Relaxed surfaces of ZnAlSbTe (Pmm2)

Miller indices refer to the conventional cell with roughly a = 4.3 Å, b = 4.3 Å, c = 6.1 Å. A slab's termination, or an adsorbate's site, needn't be the most stable one. Unless it was free, the lattice is the bulk crystal's, which may come from another functional.

A (010) slab (4 Al, 4 Sb, 4 Te and 4 Zn atoms), relaxed in r2SCAN+rVV10 with the first 8 atoms held:
16
Lattice="4.334 0 0 0 6.0822 0 0 0 29.5276" pbc="T T F"
Te 2.167 1.534 11.496
Zn 0 6.002 11.496
Al 2.167 3.137 13.675
Sb 0 4.618 13.675
Te 2.167 1.534 15.853
Zn 0 6.002 15.853
Al 2.167 3.137 18.031
Sb 0 4.618 18.031
Te 2.167 1.717 7.034
Zn 0 0.418 7.692
Al 2.167 3.099 9.282
Sb 0 4.571 9.333
Te 2.167 1.497 20.153
Zn 0 5.879 20.328
Al 2.167 3.542 21.864
Sb 0 4.739 22.709

A (010) slab (8 Al, 8 Sb, 8 Te and 8 Zn atoms), relaxed in r2SCAN+rVV10:
32
Lattice="4.334 0 0 0 12.1645 0 0 0 31.7059" pbc="T T F"
Sb 0 10.873 6.797
Al 2.167 9.765 7.644
Te 2.167 1.548 9.18
Zn 0 12.142 9.19
Te 2.167 7.65 9.353
Zn 0 6.268 9.877
Al 2.167 2.894 11.376
Sb 0 10.678 11.409
Sb 0 4.399 11.553
Al 2.167 9.222 11.639
Zn 0 11.997 13.633
Te 2.167 1.445 13.67
Zn 0 5.876 13.696
Te 2.167 7.502 13.705
Al 2.167 3.036 15.829
Sb 0 10.6 15.815
Sb 0 4.518 15.891
Al 2.167 9.119 15.877
Te 2.167 1.42 18.001
Te 2.167 7.527 18.036
Zn 0 11.959 18.009
Zn 0 5.915 18.073
Al 2.167 3.139 20.067
Sb 0 10.482 20.153
Sb 0 4.596 20.296
Al 2.167 8.976 20.329
Zn 0 0.186 21.828
Te 2.167 1.568 22.352
Zn 0 6.059 22.516
Te 2.167 7.631 22.526
Al 2.167 3.683 24.062
Sb 0 4.79 24.908

A (112) slab (7 Al, 7 Sb, 7 Te and 7 Zn atoms), relaxed in r2SCAN+rVV10 with the first 12 atoms held:
28
Lattice="6.1451 0 0 -0.0318 8.6461 0 0 0 27.3734" pbc="T T F"
Sb 4.633 2.033 11.49
Al 0.016 4.167 11.463
Te 4.617 6.387 11.522
Zn 0 8.614 11.588
Al 3.104 1.983 13.624
Te 1.56 4.203 13.683
Zn 3.088 6.43 13.749
Sb 1.544 8.495 13.652
Te 4.649 2.019 15.844
Sb 4.633 6.311 15.813
Al 0.016 8.446 15.786
Zn 0.032 4.246 15.911
Sb 4.355 6.397 6.892
Te 4.589 2.043 7.06
Zn 5.735 4.366 7.716
Al 5.654 8.463 7.764
Al 3.114 6.329 9.231
Zn 3.179 2.175 9.335
Sb 1.566 4.208 9.335
Te 1.581 8.563 9.393
Sb 1.62 4.115 17.958
Al 3.084 6.299 17.952
Te 1.6 8.548 17.98
Zn 3.269 2.11 18.257
Al 5.756 4.028 19.612
Zn 5.725 8.633 19.668
Te 4.515 6.317 20.198
Sb 4.481 1.992 20.58

A (001) slab (6 Al, 6 Sb, 6 Te and 6 Zn atoms), relaxed in r2SCAN+rVV10 with the first 14 atoms held:
24
Lattice="6.1451 0 0 0.0318 6.145 0 0 0 32.5267" pbc="T T F"
Te 4.617 1.536 11.609
Te 1.56 4.609 11.609
Zn 0 0 13.222
Zn 3.088 3.073 13.222
Sb 1.544 1.536 14.606
Sb 4.633 4.609 14.606
Al 3.073 0 16.088
Al 0.016 3.073 16.088
Te 4.617 1.536 17.691
Te 1.56 4.609 17.691
Zn 0 0 19.304
Zn 3.088 3.073 19.304
Sb 1.544 1.536 20.688
Sb 4.633 4.609 20.688
Zn 0 0 8.187
Sb 1.781 1.772 8.413
Sb 4.396 4.373 8.413
Al 3.073 0 9.942
Al 0.016 3.073 9.942
Al 3.073 0 22.236
Al 0.016 3.073 22.236
Zn 3.088 3.073 22.573
Te 4.689 1.464 23.843
Te 1.488 4.681 23.843

A (012) slab (6 Al, 6 Sb, 6 Te and 6 Zn atoms), relaxed in r2SCAN+rVV10 with the first 8 atoms held:
24
Lattice="4.334 0 0 0 10.6259 0 0 0 28.031" pbc="T T F"
Sb 0 8.093 12.127
Zn 0 0.045 12.24
Al 2.167 7.244 13.342
Te 2.167 4.541 13.41
Sb 0 1.039 14.621
Zn 0 3.617 14.733
Al 2.167 0.191 15.836
Te 2.167 8.113 15.904
Sb 0 0.643 6.797
Zn 0 2.817 7.973
Al 2.167 10.598 8.215
Te 2.167 7.979 8.311
Zn 0 7.313 9.605
Sb 0 4.634 9.732
Al 2.167 3.622 10.85
Te 2.167 0.946 10.908
Sb 0 4.598 17.141
Zn 0 7.194 17.209
Te 2.167 1.139 18.434
Al 2.167 3.925 18.47
Zn 0 10.564 19.187
Sb 0 8.117 19.785
Al 2.167 6.798 20.34
Te 2.167 4.396 21.042
